Relaxed structures: Pm-3m SrTiO3(110) on P-4m2 CdZnTe2(100) [zincblende (110)]

4 cells of SrTiO3(110) on 3 of CdZnTe2(100), with [001] along [011]; the film is strained by +0.1% and −1.7% in the plane and +0.6% along its normal. The learned potential PET-MAD placed the film on the substrate, for up to three pairs of terminations. DFT then relaxed up to 6 Å on each side of the interface, with the rest of the substrate held and the rest of the film rigid, and the same atoms of each slab alone.

The interface (15 Cd, 84 O, 28 Sr, 30 Te, 28 Ti and 15 Zn atoms), relaxed in r2SCAN+rVV10:
200
Lattice="4.4305 6.3806 0 -8.861 6.3806 0 0 0 56" pbc="T T F"
Te -2.219 4.465 7.592
Te 2.211 4.465 7.592
Te -2.219 10.846 7.592
Cd -4.434 5.92 8.311
Cd -0.004 5.92 8.311
Cd -4.434 12.3 8.311
Zn -2.218 3.23 9.898
Zn 2.213 3.23 9.898
Zn -2.218 9.61 9.898
Te -0.003 1.747 9.957
Te -4.434 8.128 9.957
Te -0.003 8.128 9.957
Cd 0 0 12.161
Te -2.215 4.653 12.161
Te 2.215 4.653 12.161
Cd -4.43 6.381 12.161
Cd 0 6.381 12.161
Te -2.215 11.034 12.161
Te 0 1.727 14.376
Zn -2.215 3.19 14.376
Zn 2.215 3.19 14.376
Te -4.431 8.108 14.376
Te 0 8.108 14.376
Zn -2.215 9.571 14.376
Cd 0 0 16.591
Te -2.215 4.653 16.591
Te 2.215 4.653 16.591
Cd -4.43 6.381 16.591
Cd 0 6.381 16.591
Te -2.215 11.034 16.591
Te 0 1.727 18.807
Zn -2.215 3.19 18.807
Zn 2.215 3.19 18.807
Te -4.431 8.108 18.807
Te 0 8.108 18.807
Zn -2.215 9.571 18.807
Cd 0 0 21.022
Te -2.215 4.653 21.022
Te 2.215 4.653 21.022
Cd -4.43 6.381 21.022
Cd 0 6.381 21.022
Te -2.215 11.034 21.022
Zn -2.209 3.134 23.202
Te -4.423 8.112 23.228
Te -0.03 8.128 23.176
Zn -6.633 9.562 23.241
Te 0.015 1.685 23.312
Zn -2.244 9.625 23.252
Cd 0.087 6.186 25.193
Te -2.23 4.657 25.349
Cd -4.417 6.334 25.383
Te -2.32 11.166 25.449
Te 2.338 4.57 25.508
Cd -0.153 0.234 25.767
Zn -2.074 9.066 26.945
Te 0.101 7.85 27.369
Zn -2.575 3.324 27.593
Zn -6.43 9.401 27.682
Te -4.202 7.843 27.756
Te -0.183 2.103 27.896
O -5.813 9.99 29.416
O -3.232 3.662 29.451
O -7.548 6.423 29.76
O -1.095 6.383 29.781
O -1.33 9.159 30.475
Sr 1.005 7.496 30.62
Sr -3.484 10.568 30.59
Ti 0.069 0.897 30.651
Ti -4.436 4.186 30.728
O 3.104 6.005 30.651
Ti -2.201 7.308 30.729
Sr -1.192 4.184 30.77
O -3.615 5.982 30.846
Sr -5.64 7.486 30.809
O 0.937 2.744 30.884
Ti 2.145 4.224 30.854
O -5.852 5.108 31.934
O 0.831 5.28 31.883
O -1.399 1.962 31.98
O -3.561 8.468 31.957
O -3.603 3.484 32.15
O -5.711 10.027 32.213
O -8.038 6.755 32.31
O -1.377 6.88 32.322
O -1.251 4.305 33.409
Ti -6.768 5.831 33.445
O -5.649 7.479 33.425
Ti -2.286 2.623 33.462
Sr 1.007 2.629 33.535
Sr -3.44 5.84 33.518
Ti -0.114 5.879 33.483
Sr 3.218 5.89 33.518
O 0.982 7.469 33.544
Ti -4.487 9.026 33.487
Sr -1.225 9.088 33.518
O -3.448 10.669 33.578
O -1.183 1.882 34.815
O 1.018 5.025 34.784
O -5.613 5.074 34.818
O -3.394 8.213 34.803
O -3.413 3.485 34.884
O -1.18 6.612 34.945
O -7.82 6.669 34.938
O -5.633 9.815 34.912
Ti -0.1 1.074 36.251
O 1.007 2.67 36.251
Ti -4.531 4.265 36.251
Sr -1.208 4.265 36.251
Ti 2.115 4.265 36.251
O -3.423 5.86 36.251
O 3.222 5.86 36.251
Sr -5.639 7.455 36.251
Ti -2.316 7.455 36.251
Sr 1.007 7.455 36.251
O -1.208 9.05 36.251
Sr -3.423 10.645 36.251
O -1.208 1.872 37.639
O -3.423 3.467 37.639
O -5.639 5.062 37.639
O 1.007 5.062 37.639
O -7.854 6.657 37.639
O -1.208 6.657 37.639
O -3.423 8.252 37.639
O -5.639 9.848 37.639
Ti -2.316 2.67 39.027
Sr 1.007 2.67 39.027
O -1.208 4.265 39.027
Ti -6.746 5.86 39.027
Sr -3.423 5.86 39.027
Ti -0.101 5.86 39.027
Sr 3.222 5.86 39.027
O -5.639 7.455 39.027
O 1.007 7.455 39.027
Ti -4.531 9.05 39.027
Sr -1.208 9.05 39.027
O -3.423 10.645 39.027
O -1.208 1.872 40.415
O -3.423 3.467 40.415
O -5.639 5.062 40.415
O 1.007 5.062 40.415
O -7.854 6.657 40.415
O -1.208 6.657 40.415
O -3.423 8.252 40.415
O -5.639 9.848 40.415
Ti -0.1 1.074 41.802
O 1.007 2.67 41.802
Ti -4.531 4.265 41.802
Sr -1.208 4.265 41.802
Ti 2.115 4.265 41.802
O -3.423 5.86 41.802
O 3.222 5.86 41.802
Sr -5.639 7.455 41.802
Ti -2.316 7.455 41.802
Sr 1.007 7.455 41.802
O -1.208 9.05 41.802
Sr -3.423 10.645 41.802
O -1.208 1.872 43.19
O -3.423 3.467 43.19
O -5.639 5.062 43.19
O 1.007 5.062 43.19
O -7.854 6.657 43.19
O -1.208 6.657 43.19
O -3.423 8.252 43.19
O -5.639 9.848 43.19
Sr 1.027 2.648 44.541
Sr -3.403 5.839 44.541
Sr 3.242 5.839 44.541
Sr -1.188 9.029 44.541
Ti -2.266 2.634 44.59
O -1.219 4.275 44.578
Ti -6.697 5.824 44.59
Ti -0.051 5.824 44.59
O -5.649 7.466 44.578
O 0.997 7.466 44.578
Ti -4.482 9.015 44.59
O -3.434 10.656 44.578
O -3.558 3.564 45.83
O -7.988 6.754 45.83
O -1.342 6.754 45.83
O -5.773 9.944 45.83
O -1.326 1.974 46.07
O -5.756 5.164 46.07
O 0.89 5.164 46.07
O -3.541 8.354 46.07
Sr -1.142 4.23 47.319
Sr -5.573 7.421 47.319
Sr 1.073 7.421 47.319
Sr -3.357 10.611 47.319
Ti 0.113 0.915 47.384
Ti -4.318 4.105 47.384
Ti 2.328 4.105 47.384
Ti -2.102 7.295 47.384
O 0.878 2.765 47.519
O -3.552 5.955 47.519
O 3.094 5.955 47.519
O -1.337 9.146 47.519
O -3.166 3.299 48.415
O -7.597 6.489 48.415
O -0.951 6.489 48.415
O -5.381 9.679 48.415

The strained slab of Pm-3m SrTiO3(110) alone (84 O, 28 Sr and 28 Ti atoms), relaxed in r2SCAN+rVV10:
140
Lattice="4.4305 6.3806 0 -8.861 6.3806 0 0 0 32" pbc="T T F"
O -3.206 3.326 6.632
O -7.636 6.517 6.632
O -0.991 6.517 6.632
O -5.421 9.707 6.632
O 0.854 2.783 7.534
O -3.576 5.973 7.535
O 3.07 5.973 7.536
O -1.361 9.163 7.535
Ti 0.073 0.939 7.665
Ti -4.358 4.129 7.665
Ti 2.288 4.129 7.665
Sr -1.178 4.256 7.691
Ti -2.142 7.32 7.665
Sr -5.608 7.446 7.691
Sr 1.037 7.446 7.691
Sr -3.393 10.637 7.691
O -1.366 2.004 8.924
O -5.797 5.194 8.924
O 0.849 5.194 8.924
O -3.582 8.384 8.924
O -3.597 3.59 9.224
O -8.027 6.781 9.224
O -1.382 6.781 9.224
O -5.813 9.969 9.224
Ti -2.288 2.643 10.428
O -1.241 4.292 10.436
Ti -6.717 5.835 10.428
Ti -0.073 5.833 10.428
O -5.671 7.481 10.436
O 0.974 7.482 10.436
Ti -4.502 9.025 10.428
O -3.457 10.672 10.435
Sr 1.002 2.662 10.485
Sr -3.428 5.853 10.485
Sr 3.218 5.852 10.484
Sr -1.213 9.043 10.485
O -1.191 1.858 11.775
O -5.622 5.047 11.775
O 1.024 5.048 11.775
O -3.406 8.238 11.775
O -3.405 3.457 11.884
O -7.835 6.647 11.884
O -1.189 6.647 11.884
O -5.62 9.837 11.884
Ti -0.097 1.069 13.215
O 1.011 2.664 13.215
Ti -4.527 4.259 13.215
Sr -1.204 4.259 13.215
Ti 2.119 4.259 13.215
O -3.42 5.854 13.215
O 3.226 5.854 13.215
Sr -5.635 7.45 13.215
Ti -2.312 7.45 13.215
Sr 1.011 7.45 13.215
O -1.204 9.045 13.215
Sr -3.42 10.64 13.215
O -1.204 1.867 14.603
O -3.42 3.462 14.603
O -5.635 5.057 14.603
O 1.011 5.057 14.603
O -7.85 6.652 14.603
O -1.204 6.652 14.603
O -3.42 8.247 14.603
O -5.635 9.842 14.603
Ti -2.312 2.664 15.991
Sr 1.011 2.664 15.991
O -1.204 4.259 15.991
Ti -6.742 5.854 15.991
Sr -3.42 5.854 15.991
Ti -0.097 5.854 15.991
Sr 3.226 5.854 15.991
O -5.635 7.45 15.991
O 1.011 7.45 15.991
Ti -4.527 9.045 15.991
Sr -1.204 9.045 15.991
O -3.42 10.64 15.991
O -1.204 1.867 17.379
O -3.42 3.462 17.379
O -5.635 5.057 17.379
O 1.011 5.057 17.379
O -7.85 6.652 17.379
O -1.204 6.652 17.379
O -3.42 8.247 17.379
O -5.635 9.842 17.379
Ti -0.097 1.069 18.767
O 1.011 2.664 18.767
Ti -4.527 4.259 18.767
Sr -1.204 4.259 18.767
Ti 2.119 4.259 18.767
O -3.42 5.854 18.767
O 3.226 5.854 18.767
Sr -5.635 7.45 18.767
Ti -2.312 7.45 18.767
Sr 1.011 7.45 18.767
O -1.204 9.045 18.767
Sr -3.42 10.64 18.767
O -1.204 1.867 20.154
O -3.42 3.462 20.154
O -5.635 5.057 20.154
O 1.011 5.057 20.154
O -7.85 6.652 20.154
O -1.204 6.652 20.154
O -3.42 8.247 20.154
O -5.635 9.842 20.154
Sr 1.031 2.643 21.505
O -1.215 4.27 21.542
Sr -3.4 5.833 21.505
Sr 3.246 5.833 21.505
O -5.645 7.46 21.542
O 1 7.46 21.542
Sr -1.184 9.024 21.505
O -3.43 10.651 21.542
Ti -2.263 2.629 21.554
Ti -6.693 5.819 21.554
Ti -0.047 5.819 21.554
Ti -4.478 9.009 21.554
O -3.554 3.558 22.794
O -7.984 6.749 22.794
O -1.338 6.749 22.794
O -5.769 9.939 22.794
O -1.322 1.968 23.034
O -5.753 5.159 23.034
O 0.893 5.159 23.034
O -3.537 8.349 23.034
Ti 0.117 0.909 24.348
Ti -4.314 4.1 24.348
Ti 2.332 4.1 24.348
Sr -1.138 4.225 24.283
Ti -2.099 7.29 24.348
Sr -5.569 7.415 24.283
Sr 1.077 7.416 24.283
Sr -3.354 10.606 24.283
O 0.882 2.76 24.483
O -3.548 5.95 24.483
O 3.097 5.95 24.483
O -1.333 9.14 24.483
O -3.162 3.293 25.379
O -7.593 6.484 25.379
O -0.947 6.484 25.379
O -5.378 9.674 25.379

The interface (15 Cd, 84 O, 28 Sr, 30 Te, 28 Ti and 15 Zn atoms), relaxed in r2SCAN+rVV10:
200
Lattice="4.4305 6.3806 0 -8.861 6.3806 0 0 0 56" pbc="T T F"
Te -0.002 1.645 7.487
Te -4.432 8.025 7.487
Te -0.002 8.025 7.487
Zn -2.219 2.778 8.276
Zn -6.649 9.159 8.276
Zn -2.218 9.159 8.276
Cd 0.002 0.088 9.831
Cd -4.429 6.468 9.831
Cd 0.001 6.468 9.831
Te -2.216 4.718 10
Te 2.215 4.718 10
Te -2.216 11.098 10
Te 0 1.727 12.155
Zn -2.215 3.19 12.155
Zn 2.215 3.19 12.155
Te -4.431 8.108 12.155
Te 0 8.108 12.155
Zn -2.215 9.571 12.155
Cd 0 0 14.371
Te -2.215 4.653 14.371
Te 2.215 4.653 14.371
Cd -4.43 6.381 14.371
Cd 0 6.381 14.371
Te -2.215 11.034 14.371
Te 0 1.727 16.586
Zn -2.215 3.19 16.586
Zn 2.215 3.19 16.586
Te -4.431 8.108 16.586
Te 0 8.108 16.586
Zn -2.215 9.571 16.586
Cd 0 0 18.801
Te -2.215 4.653 18.801
Te 2.215 4.653 18.801
Cd -4.43 6.381 18.801
Cd 0 6.381 18.801
Te -2.215 11.034 18.801
Te 0 1.727 21.017
Zn -2.215 3.19 21.017
Zn 2.215 3.19 21.017
Te -4.431 8.108 21.017
Te 0 8.108 21.017
Zn -2.215 9.571 21.017
Te 2.175 4.691 23.145
Te -2.221 4.683 23.204
Cd -4.436 6.401 23.249
Cd -4.414 12.692 23.178
Cd -0.042 6.475 23.302
Te -2.195 11.002 23.281
Zn -6.555 9.479 25.222
Te 0.009 1.755 25.291
Zn -2.199 3.161 25.355
Te -4.361 8.018 25.542
Te -0.082 8.213 25.561
Zn -2.358 9.747 25.653
Cd 0.08 5.896 27.055
Te 2.327 4.435 27.387
Cd 4.085 6.534 27.482
Cd -4.285 6.082 27.616
Te -2.091 4.332 27.707
Te -6.867 4.974 27.781
O 3.358 6.637 29.641
O -3.48 6.552 29.652
O 1.073 3.07 29.874
O -0.957 9.475 29.866
O 0.799 5.835 30.583
O -3.618 9.051 30.724
Ti -2.195 10.332 30.747
Sr -5.688 10.544 30.711
Ti -0.033 3.984 30.843
Sr -1.3 7.26 30.791
O -1.447 2.647 30.926
Sr -3.462 4.161 30.88
O -5.796 5.806 30.89
Ti 2.157 7.23 30.852
Sr -7.89 7.25 30.89
Ti -4.518 7.26 30.936
O -5.87 8.32 32.013
O -1.421 5.118 32.076
O 0.746 8.183 32.063
O -3.68 11.403 32.086
O 2.958 6.544 32.302
O 0.781 3.547 32.425
O -3.607 6.693 32.363
O -1.468 9.812 32.401
O -3.514 4.155 33.545
O -7.967 7.359 33.523
Sr -1.287 2.515 33.629
Sr -5.712 5.689 33.634
Ti -2.345 5.699 33.604
Sr 0.926 5.748 33.65
Ti -6.81 8.923 33.587
Sr -3.498 8.945 33.63
Ti -0.178 8.893 33.563
Ti -4.57 12.057 33.573
O -1.305 7.343 33.657
O -5.725 10.521 33.662
O -1.252 4.89 34.92
O -5.695 8.075 34.9
O 0.958 8.125 34.931
O -3.463 11.317 34.927
O -3.477 6.489 35.037
O 3.167 6.536 35.009
O -1.249 9.718 35.043
O 0.965 3.292 35.053
O -1.275 2.532 36.365
Sr -3.49 4.127 36.365
Ti -0.168 4.127 36.365
O -5.706 5.722 36.365
O 0.94 5.722 36.365
Sr -7.921 7.317 36.365
Ti -4.598 7.317 36.365
Sr -1.275 7.317 36.365
Ti 2.048 7.317 36.365
O -3.49 8.912 36.365
Sr -5.706 10.508 36.365
Ti -2.383 10.508 36.365
O 0.94 3.329 37.753
O -1.275 4.924 37.753
O -3.491 6.52 37.753
O 3.155 6.52 37.753
O -5.706 8.115 37.753
O 0.94 8.115 37.753
O -1.275 9.71 37.753
O -3.49 11.305 37.753
Sr -1.275 2.532 39.141
O -3.49 4.127 39.141
Sr -5.706 5.722 39.141
Ti -2.383 5.722 39.141
Sr 0.94 5.722 39.141
O -7.921 7.317 39.141
O -1.275 7.317 39.141
Ti -6.813 8.912 39.141
Sr -3.49 8.912 39.141
Ti -0.168 8.912 39.141
O -5.706 10.508 39.141
Ti -4.598 12.103 39.141
O 0.94 3.329 40.529
O -1.275 4.924 40.529
O -3.491 6.52 40.529
O 3.155 6.52 40.529
O -5.706 8.115 40.529
O 0.94 8.115 40.529
O -1.275 9.71 40.529
O -3.49 11.305 40.529
O -1.275 2.532 41.917
Sr -3.49 4.127 41.917
Ti -0.168 4.127 41.917
O -5.706 5.722 41.917
O 0.94 5.722 41.917
Sr -7.921 7.317 41.917
Ti -4.598 7.317 41.917
Sr -1.275 7.317 41.917
Ti 2.048 7.317 41.917
O -3.49 8.912 41.917
Sr -5.706 10.508 41.917
Ti -2.383 10.508 41.917
O 0.94 3.329 43.304
O -1.275 4.924 43.304
O -3.491 6.52 43.304
O 3.155 6.52 43.304
O -5.706 8.115 43.304
O 0.94 8.115 43.304
O -1.275 9.71 43.304
O -3.49 11.305 43.304
Sr -1.255 2.511 44.655
O -3.501 4.138 44.692
Sr -5.686 5.701 44.655
Ti -2.334 5.687 44.704
Sr 0.96 5.701 44.655
O -7.932 7.328 44.692
O -1.286 7.328 44.692
Ti -6.764 8.877 44.704
Sr -3.471 8.891 44.655
Ti -0.118 8.877 44.704
O -5.716 10.518 44.692
Ti -4.549 12.067 44.704
O 0.806 3.426 45.944
O -3.625 6.616 45.944
O 3.021 6.616 45.944
O -1.409 9.807 45.944
O -1.393 5.026 46.184
O -5.823 8.216 46.184
O 0.822 8.216 46.184
O -3.608 11.407 46.184
Sr -3.425 4.093 47.433
Sr -7.855 7.283 47.433
Sr -1.209 7.283 47.433
Sr -5.64 10.473 47.433
Ti 0.046 3.967 47.498
Ti -4.385 7.158 47.498
Ti 2.261 7.158 47.498
Ti -2.17 10.348 47.498
O -1.404 2.627 47.633
O -5.835 5.818 47.633
O 0.811 5.818 47.633
O -3.619 9.008 47.633
O 1.197 3.161 48.529
O -3.233 6.351 48.529
O 3.412 6.351 48.529
O -1.018 9.541 48.529
